Relaxed structures from a DFT study of a regular Hf-O bond near the interface of amorphous HfO2 on amorphous In3GaZn2O8

They can include metastable forms and reference structures, such as a clean host or a free molecule. Learned potentials proposed many of the starting structures, and made any amorphous part.

A reaction's end (Ga10H2Hf40In30O160Zn20), relaxed in r2SCAN:
262
Lattice="11 0 0 0 11 0 0 0 26.6804" pbc="T T T"
O 4.341 5.74 0.325
In 1.72 9.249 0.261
O 5.052 0.022 0.524
Ga 0.843 4.079 0.746
O 3.472 8.261 0.721
O 10.514 5.391 0.917
In 9.63 1.831 0.956
Zn 5.056 1.889 1.085
O 0.404 7.785 1.13
O 7.002 5.302 1.431
Zn 6.906 7.392 1.421
O 7.416 9.649 1.474
O 8.854 7.339 1.59
In 9.613 9.386 1.795
O 0.582 2.611 1.918
O 0.7 10.212 1.907
In 1.88 0.952 1.988
O 1.942 5.047 1.989
In 4.862 9.507 1.954
In 3.658 6.506 2.107
Zn 7.215 0.427 2.243
In 8.882 5.262 2.341
O 3.564 2.165 2.421
Ga 0.731 6.452 2.407
O 9.228 0.404 2.482
O 6.421 2.279 2.512
Zn 5.925 4.123 2.463
O 9.138 3.197 2.77
O 5.384 7.61 2.759
O 3.129 10.41 2.938
Zn 3.024 3.802 3.304
O 2.115 7.337 3.296
O 4.597 5.024 3.473
O 5.791 10.716 3.529
O 10.508 5.917 3.67
In 1.537 9.246 3.707
Zn 4.25 0.862 3.823
O 10.262 9.089 3.893
Zn 7.74 2.43 3.975
In 10.989 3.394 3.984
O 7.887 5.625 4.242
O 0.687 1.284 4.258
In 9.944 0.131 4.515
In 5.769 6.586 4.663
In 9.235 7.377 4.669
O 1.856 3.935 4.806
O 7.28 8.104 4.877
O 8.01 0.701 4.961
In 6.639 9.958 5.312
O 3.503 1.352 5.477
O 9.795 3.675 5.646
O 7.05 3.102 5.69
O 3.839 6.916 5.68
O 1.847 9.289 5.763
Ga 8.084 4.657 5.862
In 1.545 1.196 6.217
In 2.609 5.273 6.219
O 4.743 9.715 6.328
O 6.311 5.519 6.367
O 10.674 0.054 6.515
Ga 3.356 8.471 6.531
O 9.891 7.944 6.554
Ga 4.256 0.42 6.894
Zn 5.491 3.6 6.876
In 7.624 1.441 6.985
Zn 0.313 9.179 6.973
O 7.45 10.365 7.201
O 5.554 1.585 7.417
O 3.814 4.241 7.511
O 8.809 5.319 7.463
O 1.014 5.554 7.473
In 10.583 3.997 7.666
O 2.727 0.318 7.889
O 0.868 2.28 7.923
Ga 9.137 7.062 7.94
O 9.094 2.342 8.086
Zn 6.35 6.07 8.176
O 2.852 8.096 8.275
In 10.35 0.604 8.553
O 6.325 4.095 8.806
O 7.527 7.566 8.75
O 0.5 9.768 8.858
Zn 1.469 6.728 8.984
In 7.009 9.673 9.076
O 10.405 7.04 9.284
Zn 5.396 1.329 9.43
Zn 2.151 1.956 9.355
In 2.633 9.815 9.505
In 4.301 4.469 9.565
O 4.971 10.388 9.578
O 7.272 1.259 9.672
In 8.027 3.397 9.745
O 9.047 10.04 9.701
O 10.065 4.259 9.802
O 5.272 6.441 9.825
O 3.983 2.459 9.921
O 2.638 5.644 10.26
Ga 10.514 8.814 10.256
O 10.452 1.206 10.518
O 2.327 0.468 10.738
O 1.321 8.011 10.714
Ga 9.819 5.932 10.783
In 7.018 7.099 10.998
O 8.014 5.287 11.133
In 3.75 7.204 11.083
In 8.523 0.579 11.169
O 1.67 2.985 11.202
O 6.657 9.138 11.177
O 9.169 7.689 11.347
Ga 5.127 10.144 11.55
In 10.629 3.044 11.583
O 3.528 9.16 11.571
O 8.521 2.706 11.779
Zn 0.805 0.407 11.884
In 3.52 1.929 11.985
O 4.041 4.082 12.127
O 10.821 9.722 12.07
O 5.399 0.902 12.22
In 2.029 4.794 12.167
O 10.878 5.263 12.189
O 5.4 6.789 12.525
In 1.363 8.374 12.788
Zn 8.066 4.26 12.868
O 8.127 10.818 13.024
In 9.164 8.852 13.112
O 10.898 1.556 13.16
Ga 5.003 5.127 13.248
O 2.596 6.615 13.212
O 2.5 0.989 13.615
O 5.16 9.863 13.647
O 6.419 4.124 13.761
O 10.726 7.547 13.874
O 1.163 3.94 14.033
Zn 5.848 8.074 13.968
O 7.714 7.824 14.079
Hf 6.325 0.417 14.215
Zn 9.431 1.06 14.271
O 9.115 4.79 14.396
Hf 10.959 5.633 14.388
Zn 3.36 10.403 14.353
O 2.24 8.801 14.703
Hf 1.137 2.063 14.884
O 5.257 1.951 15.03
O 4.347 5.329 14.995
Hf 3.147 6.992 15.332
O 8.042 0.411 15.395
O 10.155 2.495 15.451
Zn 8.264 6.74 15.515
O 0.265 10.809 15.503
Hf 5.822 3.911 15.738
O 4.901 7.984 15.664
O 1.483 5.964 15.841
O 2.783 2.643 16.038
O 5.773 10.748 16.142
H 10.528 10.955 16.137
O 9.982 6.004 16.279
O 3.007 10.858 16.285
O 7.466 2.789 16.37
Hf 9.155 3.951 16.406
O 7.019 5.418 16.374
Hf 4.362 1.273 16.805
H 0.821 1.893 16.823
Hf 1.472 9.626 16.799
O 7.65 7.939 17.043
Hf 5.826 8.936 17.195
Hf 7.801 0.935 17.319
O 2.566 7.884 17.3
O 4.855 3.4 17.392
O 10.833 8.272 17.425
O 0.027 4.102 17.548
O 9.521 10.677 17.623
Hf 0.591 6.34 17.665
Hf 1.905 3.178 17.778
O 5.952 1.253 18.316
O 9.228 2.041 18.289
O 8.579 4.617 18.257
Hf 9.05 8.797 18.328
Hf 7.063 6.015 18.369
O 5.319 7.376 18.412
O 4.506 9.883 18.513
O 7.248 10.038 18.502
O 1.3 10.613 18.53
O 3.325 1.866 18.593
O 2.087 5.081 18.676
O 0.884 2.113 19.235
Hf 10.47 0.552 19.269
Hf 5.249 3.009 19.442
Hf 10.025 3.658 19.442
O 5.995 4.842 19.443
Hf 3.635 8.143 19.397
O 10.657 5.857 19.514
O 8.345 7.181 19.486
O 1.515 7.699 19.757
O 9.999 9.487 20.002
Hf 5.901 10.714 20.012
Hf 2.492 0.695 20.087
O 6.829 2.413 20.503
Hf 1.534 5.738 20.611
O 3.641 6.517 20.605
O 4.505 1.049 20.693
O 9.79 1.921 20.739
O 2.724 9.718 20.746
O 8.717 4.491 20.757
O 5.08 9.028 20.899
O 0.633 0.17 21.032
O 4.279 3.675 21.142
O 0.451 3.993 21.068
Hf 9.299 6.339 21.155
Hf 0.715 9.063 21.19
O 7.319 10.644 21.378
O 2.299 1.919 21.735
O 0.107 6.973 21.88
Hf 7.485 3.461 21.993
Hf 0.312 2.142 22.08
O 8.025 7.611 22.089
Hf 4.409 5.483 22.197
O 6.421 5.184 22.407
O 2.273 5.634 22.515
Hf 3.908 9.144 22.591
Hf 4.148 2.15 22.652
Hf 8.207 9.524 22.662
O 1.967 8.559 22.824
O 10.222 9.391 22.799
O 4.21 0.038 23.112
O 8.876 5.381 23.099
O 6.19 2.345 23.262
O 8.893 2.611 23.29
O 4.794 7.364 23.26
O 4.041 4.052 23.621
O 0.609 0.664 23.734
O 0.437 3.24 23.821
Hf 7.269 6.581 23.806
Hf 1.354 6.852 23.808
O 7.276 8.644 24.265
O 8.615 10.917 24.257
Hf 9.731 4.198 24.546
O 3.218 1.836 24.564
Hf 7.524 1.704 24.691
Hf 10.511 10.242 24.689
O 6.137 0.182 24.934
O 10.941 5.901 24.909
O 3.748 9.202 24.855
O 5.762 5.797 25.003
O 2.807 6.295 25.042
O 0.587 8.495 25.239
Hf 4.13 0.121 25.265
Hf 1.176 1.887 25.274
O 8.055 3.506 25.509
O 8.406 6.267 25.506
Hf 3.865 4.311 25.591
Hf 4.484 7.378 25.584
Hf 7.29 9.881 26.074
O 10.84 0.562 26.206
O 10.608 3.121 26.206
O 9.294 9.143 26.221
O 5.303 3.145 26.345
O 2.178 3.505 26.287
Zn 6.766 4.689 26.306
Hf 10.04 7.107 26.353
O 2.382 0.307 26.51
O 6.037 8.292 26.558
O 7.928 0.957 26.656

A reaction's end (Ga10H2Hf40In30O160Zn20), relaxed in HSE06:
262
Lattice="11 0 0 0 11 0 0 0 26.6804" pbc="T T T"
O 4.341 5.785 0.329
In 1.719 9.244 0.266
O 5.049 0.034 0.536
O 3.479 8.29 0.721
Ga 0.834 4.078 0.753
O 10.511 5.397 0.918
In 9.647 1.825 0.955
Zn 5.069 1.892 1.111
O 0.408 7.788 1.119
O 7.035 5.314 1.427
Zn 6.905 7.4 1.421
O 7.431 9.674 1.471
O 8.858 7.359 1.567
In 9.612 9.401 1.792
In 1.906 0.945 1.928
O 0.605 2.591 1.913
O 0.698 10.218 1.897
O 1.942 5.069 1.967
In 4.853 9.524 1.961
In 3.66 6.532 2.108
Zn 7.216 0.42 2.295
O 3.561 2.157 2.436
Zn 5.939 4.139 2.439
In 8.899 5.276 2.352
Ga 0.733 6.463 2.401
O 9.236 0.416 2.482
O 6.448 2.292 2.515
O 9.177 3.215 2.772
O 5.38 7.632 2.759
O 3.111 10.413 2.923
Zn 3.025 3.824 3.27
O 2.116 7.365 3.266
O 4.607 5.043 3.442
O 5.766 10.713 3.548
O 10.492 5.981 3.656
In 1.523 9.258 3.69
Zn 4.206 0.849 3.847
O 10.248 9.104 3.883
Zn 7.769 2.446 3.971
In 0.004 3.353 4.002
O 7.893 5.634 4.241
O 0.651 1.285 4.312
In 9.93 0.123 4.521
In 5.758 6.586 4.661
In 9.223 7.395 4.667
O 1.848 3.995 4.756
O 7.998 0.684 4.943
O 7.267 8.104 4.869
In 6.618 9.943 5.321
O 3.456 1.315 5.507
O 9.799 3.68 5.638
O 7.062 3.102 5.683
O 3.817 6.908 5.669
O 1.829 9.3 5.739
Ga 8.088 4.66 5.853
In 2.594 5.261 6.218
In 1.515 1.104 6.253
O 4.724 9.708 6.319
O 6.313 5.521 6.35
O 10.633 0.012 6.527
Ga 3.334 8.469 6.508
O 9.889 7.908 6.551
Ga 4.245 0.403 6.912
In 7.611 1.428 6.95
Zn 5.503 3.599 6.873
Zn 0.303 9.154 6.975
O 7.422 10.364 7.204
O 5.554 1.573 7.397
O 3.83 4.262 7.492
O 8.808 5.298 7.455
O 1.012 5.498 7.481
In 10.569 3.957 7.66
O 2.724 0.273 7.912
O 0.84 2.233 7.914
Ga 9.144 7.029 7.941
O 9.069 2.302 8.065
Zn 6.359 6.051 8.17
O 2.807 8.1 8.238
In 10.289 0.563 8.559
O 7.533 7.546 8.738
O 6.329 4.08 8.806
O 0.469 9.751 8.862
Zn 1.47 6.708 8.973
In 7.026 9.65 9.085
Zn 2.129 1.917 9.349
O 10.405 7.007 9.289
Zn 5.42 1.314 9.411
In 4.301 4.459 9.539
In 2.61 9.769 9.523
O 5.016 10.381 9.573
O 7.286 1.251 9.724
In 8.015 3.352 9.744
O 9.028 10.029 9.731
O 10.028 4.224 9.784
O 5.263 6.416 9.828
O 3.983 2.448 9.881
O 2.656 5.644 10.242
Ga 10.495 8.786 10.253
O 10.416 1.185 10.506
O 2.318 0.433 10.735
O 1.328 8.022 10.704
Ga 9.79 5.889 10.775
In 6.997 7.045 10.984
In 3.768 7.168 11.133
In 8.515 0.572 11.244
O 1.646 2.952 11.172
O 7.998 5.255 11.159
O 6.647 9.066 11.164
O 9.154 7.646 11.323
O 3.572 9.135 11.537
Ga 5.161 10.12 11.537
In 10.607 3.015 11.563
Zn 0.751 0.363 11.821
O 8.514 2.697 11.765
In 3.561 1.911 11.914
O 4.04 4.058 12.102
In 2.026 4.77 12.096
O 10.795 9.669 12.071
O 5.424 0.874 12.22
O 10.868 5.218 12.161
O 5.404 6.739 12.546
In 1.315 8.311 12.777
Zn 8.035 4.199 12.901
O 8.086 10.706 13.037
O 10.838 1.498 13.129
In 9.117 8.784 13.077
O 2.592 6.581 13.158
Ga 4.973 5.083 13.267
O 2.627 1.017 13.563
O 5.205 9.855 13.674
O 6.383 4.077 13.804
O 1.228 3.921 13.938
O 10.697 7.479 13.855
Zn 5.865 8.045 13.982
O 7.727 7.755 14.11
Hf 6.357 0.418 14.218
Zn 3.371 10.368 14.324
O 9.161 4.644 14.414
Hf 10.964 5.569 14.365
Zn 9.773 0.698 14.639
O 2.239 8.761 14.636
Hf 1.186 2.026 14.66
O 4.315 5.295 15.001
O 5.204 1.922 15.103
Hf 3.126 6.987 15.331
O 8.069 0.464 15.392
O 0.483 10.91 15.35
O 10.377 2.465 15.572
Zn 8.289 6.714 15.569
O 4.885 7.969 15.674
Hf 5.806 3.896 15.779
O 1.481 5.897 15.808
O 2.431 2.367 16.238
O 5.861 10.765 16.191
O 10.015 5.947 16.259
O 3.114 10.713 16.281
O 7.466 2.813 16.399
Hf 9.227 3.881 16.431
O 6.957 5.442 16.387
Hf 1.38 9.711 16.667
Hf 4.333 1.204 16.852
H 10.931 1.529 17.118
O 7.638 7.932 17.073
O 2.455 7.823 17.231
Hf 5.808 8.93 17.203
Hf 7.773 0.92 17.321
O 4.635 3.395 17.343
H 0.534 1.153 17.364
O 10.79 8.294 17.383
O 0.136 4.06 17.597
Hf 0.647 6.423 17.63
O 9.445 10.693 17.681
Hf 2.031 3.315 17.936
O 9.228 2.104 18.247
O 8.64 4.676 18.218
O 5.942 1.274 18.331
Hf 7.083 6.032 18.353
O 5.305 7.397 18.439
Hf 9.038 8.819 18.355
O 4.495 9.9 18.529
O 7.208 10.019 18.528
O 1.334 10.63 18.503
O 3.374 1.867 18.674
O 2.174 5.189 18.709
Hf 10.516 0.591 19.205
O 0.976 2.185 19.281
O 5.975 4.811 19.313
Hf 10.047 3.699 19.442
Hf 3.639 8.168 19.429
Hf 5.245 2.998 19.454
O 10.694 5.897 19.492
O 8.347 7.201 19.51
O 1.53 7.745 19.763
O 10.031 9.512 19.992
Hf 5.895 10.7 20.034
Hf 2.507 0.697 20.114
O 6.828 2.456 20.521
Hf 1.532 5.805 20.637
O 4.525 1.048 20.738
O 9.831 1.954 20.689
O 8.701 4.523 20.724
O 3.637 6.56 20.66
O 2.73 9.734 20.78
O 5.068 9.028 20.912
O 0.64 0.203 21.005
O 0.449 4.046 21.072
Hf 9.311 6.354 21.143
O 4.303 3.695 21.156
Hf 0.714 9.1 21.194
O 7.314 10.638 21.391
O 2.315 1.933 21.758
O 0.116 7.002 21.877
Hf 7.494 3.502 22.006
Hf 0.328 2.169 22.06
O 8.058 7.617 22.108
Hf 4.395 5.499 22.237
O 6.413 5.221 22.394
O 2.262 5.649 22.537
Hf 3.903 9.154 22.616
Hf 4.165 2.158 22.668
Hf 8.217 9.532 22.67
O 1.966 8.575 22.837
O 10.232 9.413 22.798
O 4.22 0.047 23.134
O 8.861 5.363 23.078
O 6.206 2.373 23.27
O 8.903 2.623 23.277
O 4.796 7.382 23.278
O 4.042 4.058 23.644
O 0.603 0.688 23.72
O 0.432 3.255 23.816
Hf 7.273 6.593 23.804
Hf 1.356 6.876 23.825
O 7.287 8.654 24.267
O 8.626 10.918 24.252
Hf 9.73 4.218 24.547
O 3.224 1.837 24.578
Hf 7.55 1.709 24.677
Hf 10.525 10.26 24.687
O 6.148 0.205 24.95
O 10.939 5.92 24.907
O 3.754 9.214 24.856
O 5.765 5.815 25.006
O 2.816 6.318 25.048
O 0.595 8.515 25.244
Hf 4.139 0.129 25.277
Hf 1.176 1.912 25.253
O 8.047 3.516 25.482
O 8.423 6.261 25.483
Hf 3.854 4.347 25.611
Hf 4.498 7.402 25.594
Hf 7.309 9.902 26.077
O 10.858 0.583 26.191
O 10.601 3.131 26.207
O 9.308 9.16 26.218
O 2.166 3.522 26.281
Zn 6.77 4.694 26.305
O 5.273 3.204 26.416
Hf 10.034 7.119 26.363
O 2.385 0.296 26.51
O 7.963 0.972 26.632
O 6.05 8.316 26.558

A reaction's end (Ga10H2Hf40In30O160Zn20), relaxed in HSE06:
262
Lattice="11 0 0 0 11 0 0 0 26.6804" pbc="T T T"
O 4.336 5.786 0.322
In 1.716 9.244 0.261
O 5.031 0.045 0.54
O 3.477 8.293 0.715
Ga 0.838 4.075 0.754
O 10.515 5.396 0.922
In 9.648 1.823 0.957
Zn 5.058 1.903 1.109
O 0.41 7.788 1.12
O 7.033 5.319 1.431
Zn 6.907 7.406 1.418
O 7.43 9.668 1.463
O 8.862 7.359 1.574
In 9.612 9.401 1.792
In 1.907 0.945 1.93
O 0.604 2.59 1.916
O 0.7 10.218 1.9
O 1.943 5.067 1.971
In 4.85 9.527 1.956
In 3.662 6.534 2.102
Zn 7.213 0.428 2.26
O 3.557 2.163 2.44
Zn 5.938 4.144 2.443
In 8.899 5.278 2.353
Ga 0.734 6.462 2.401
O 9.231 0.415 2.484
O 6.444 2.298 2.514
O 9.174 3.217 2.781
O 5.379 7.637 2.757
O 3.112 10.415 2.929
Zn 3.023 3.829 3.277
O 2.119 7.364 3.265
O 4.606 5.049 3.445
O 5.773 10.721 3.539
O 10.495 5.982 3.659
In 1.526 9.256 3.693
Zn 4.212 0.853 3.844
O 10.25 9.11 3.888
Zn 7.76 2.442 3.975
In 0.001 3.366 4.005
O 7.896 5.642 4.246
O 0.649 1.298 4.316
In 9.932 0.131 4.523
In 5.759 6.595 4.66
In 9.223 7.401 4.664
O 1.85 3.996 4.768
O 7.266 8.114 4.871
O 8.005 0.695 4.959
In 6.621 9.958 5.313
O 3.465 1.319 5.507
O 9.809 3.704 5.648
O 7.069 3.108 5.694
O 3.821 6.914 5.677
O 1.829 9.294 5.744
Ga 8.091 4.668 5.858
In 1.524 1.126 6.249
In 2.596 5.271 6.223
O 4.727 9.714 6.322
O 6.314 5.53 6.351
O 10.647 0.025 6.53
Ga 3.337 8.475 6.517
O 9.885 7.914 6.552
Ga 4.251 0.409 6.917
Zn 5.504 3.608 6.879
In 7.614 1.44 6.973
Zn 0.299 9.162 6.975
O 7.415 10.376 7.201
O 5.55 1.586 7.406
O 3.828 4.27 7.499
O 8.802 5.303 7.471
O 1.02 5.514 7.495
In 10.579 3.974 7.665
O 2.726 0.286 7.913
O 0.857 2.25 7.923
Ga 9.14 7.038 7.943
O 9.088 2.317 8.072
Zn 6.352 6.06 8.171
O 2.813 8.106 8.252
In 10.33 0.592 8.56
O 7.528 7.559 8.741
O 6.325 4.098 8.811
O 0.473 9.76 8.867
Zn 1.472 6.714 8.995
In 7.013 9.653 9.07
O 10.398 7.027 9.291
Zn 5.402 1.339 9.427
Zn 2.147 1.933 9.363
In 4.293 4.469 9.546
In 2.603 9.786 9.52
O 5.018 10.398 9.563
O 7.275 1.315 9.701
In 8.029 3.397 9.739
O 9.024 10.048 9.71
O 10.05 4.244 9.795
O 5.266 6.427 9.83
O 3.979 2.47 9.923
O 2.652 5.642 10.278
Ga 10.499 8.808 10.263
O 10.44 1.194 10.518
O 2.328 0.448 10.744
O 1.304 8.018 10.72
Ga 9.813 5.92 10.783
In 7.01 7.082 10.977
O 8.014 5.289 11.13
In 3.771 7.172 11.126
In 8.513 0.594 11.169
O 1.661 2.975 11.198
O 6.649 9.105 11.168
O 9.162 7.682 11.341
O 3.553 9.137 11.51
Ga 5.135 10.136 11.524
In 10.63 3.032 11.567
O 8.539 2.716 11.782
Zn 0.795 0.397 11.885
In 3.515 1.918 11.978
O 10.813 9.707 12.081
O 5.382 0.885 12.214
O 4.021 4.059 12.158
In 2.027 4.774 12.166
O 10.88 5.246 12.177
O 5.417 6.756 12.534
In 1.332 8.334 12.789
Zn 8.051 4.255 12.868
O 8.121 10.82 13.01
In 9.149 8.846 13.094
O 10.902 1.559 13.158
O 2.611 6.608 13.188
Ga 4.988 5.105 13.265
O 2.503 0.994 13.61
O 5.151 9.857 13.639
O 6.408 4.107 13.768
O 10.706 7.523 13.857
O 1.17 3.94 14.026
Zn 5.851 8.072 13.957
O 7.722 7.875 14.119
Hf 6.321 0.404 14.21
Zn 9.425 1.083 14.267
Zn 3.348 10.396 14.348
O 9.104 4.792 14.396
Hf 10.95 5.614 14.379
O 2.23 8.787 14.68
Hf 1.139 2.063 14.875
O 5.267 1.937 15.04
O 4.351 5.327 15.009
Hf 3.146 6.994 15.333
O 8.037 0.424 15.384
O 10.162 2.512 15.443
Zn 8.265 6.74 15.518
O 0.283 10.818 15.521
Hf 5.829 3.9 15.747
O 4.902 7.978 15.661
O 1.477 5.965 15.822
O 2.782 2.618 16.044
O 5.784 10.739 16.145
H 10.542 10.961 16.145
O 9.988 5.993 16.271
O 3.021 10.835 16.286
O 7.471 2.787 16.381
Hf 9.155 3.953 16.411
O 7.032 5.405 16.38
Hf 4.366 1.264 16.809
H 0.806 1.907 16.821
Hf 1.478 9.621 16.808
O 7.652 7.922 17.064
Hf 5.829 8.926 17.193
Hf 7.804 0.928 17.314
O 2.561 7.875 17.282
O 4.858 3.374 17.389
O 10.835 8.262 17.433
O 0.03 4.103 17.55
Hf 0.589 6.324 17.65
O 9.518 10.674 17.625
Hf 1.906 3.17 17.777
O 5.96 1.242 18.325
O 9.234 2.037 18.287
O 8.595 4.624 18.259
Hf 9.055 8.795 18.336
Hf 7.075 6.014 18.372
O 5.327 7.372 18.415
O 4.517 9.868 18.516
O 7.249 10.03 18.496
O 1.304 10.614 18.532
O 3.331 1.865 18.596
O 2.084 5.08 18.665
O 0.892 2.111 19.233
Hf 10.478 0.554 19.266
Hf 5.258 3 19.448
Hf 10.032 3.657 19.443
O 6.001 4.829 19.418
Hf 3.659 8.135 19.421
O 10.671 5.864 19.517
O 8.355 7.181 19.496
O 1.544 7.705 19.772
O 10.012 9.494 19.998
Hf 5.898 10.704 20.005
Hf 2.495 0.699 20.09
O 6.831 2.421 20.515
Hf 1.543 5.744 20.605
O 3.65 6.494 20.605
O 4.509 1.043 20.692
O 9.807 1.923 20.733
O 8.723 4.49 20.756
O 2.729 9.728 20.755
O 5.07 9.016 20.9
O 0.641 0.177 21.026
O 0.458 3.996 21.06
O 4.305 3.673 21.159
Hf 9.312 6.334 21.153
Hf 0.726 9.069 21.189
O 7.314 10.618 21.369
O 2.31 1.923 21.735
O 0.118 6.977 21.877
Hf 7.483 3.476 22
Hf 0.324 2.149 22.074
O 8.049 7.607 22.098
Hf 4.405 5.484 22.217
O 6.422 5.2 22.412
O 2.273 5.637 22.514
Hf 3.907 9.155 22.599
Hf 4.158 2.152 22.659
Hf 8.217 9.521 22.658
O 1.971 8.564 22.824
O 10.231 9.397 22.797
O 4.228 0.047 23.12
O 8.875 5.373 23.09
O 6.198 2.352 23.27
O 8.89 2.622 23.291
O 4.788 7.375 23.259
O 4.045 4.051 23.637
O 0.608 0.676 23.727
O 0.426 3.244 23.822
Hf 7.28 6.584 23.804
Hf 1.357 6.858 23.803
O 8.621 10.912 24.249
O 7.292 8.645 24.261
O 3.217 1.829 24.569
Hf 9.725 4.212 24.554
Hf 7.543 1.705 24.684
Hf 10.522 10.249 24.682
O 3.755 9.215 24.845
O 10.948 5.911 24.909
O 6.146 0.193 24.955
O 5.767 5.819 25.006
O 2.818 6.308 25.033
O 0.597 8.507 25.238
Hf 4.138 0.127 25.271
Hf 1.174 1.903 25.261
O 8.046 3.51 25.497
O 8.427 6.253 25.491
Hf 3.851 4.347 25.601
Hf 4.494 7.401 25.582
Hf 7.314 9.888 26.067
O 10.85 0.575 26.193
O 10.602 3.127 26.214
O 9.312 9.151 26.216
O 2.168 3.517 26.281
Zn 6.768 4.698 26.307
O 5.272 3.205 26.407
Hf 10.043 7.113 26.359
O 2.38 0.296 26.507
O 7.959 0.964 26.64
O 6.046 8.315 26.551
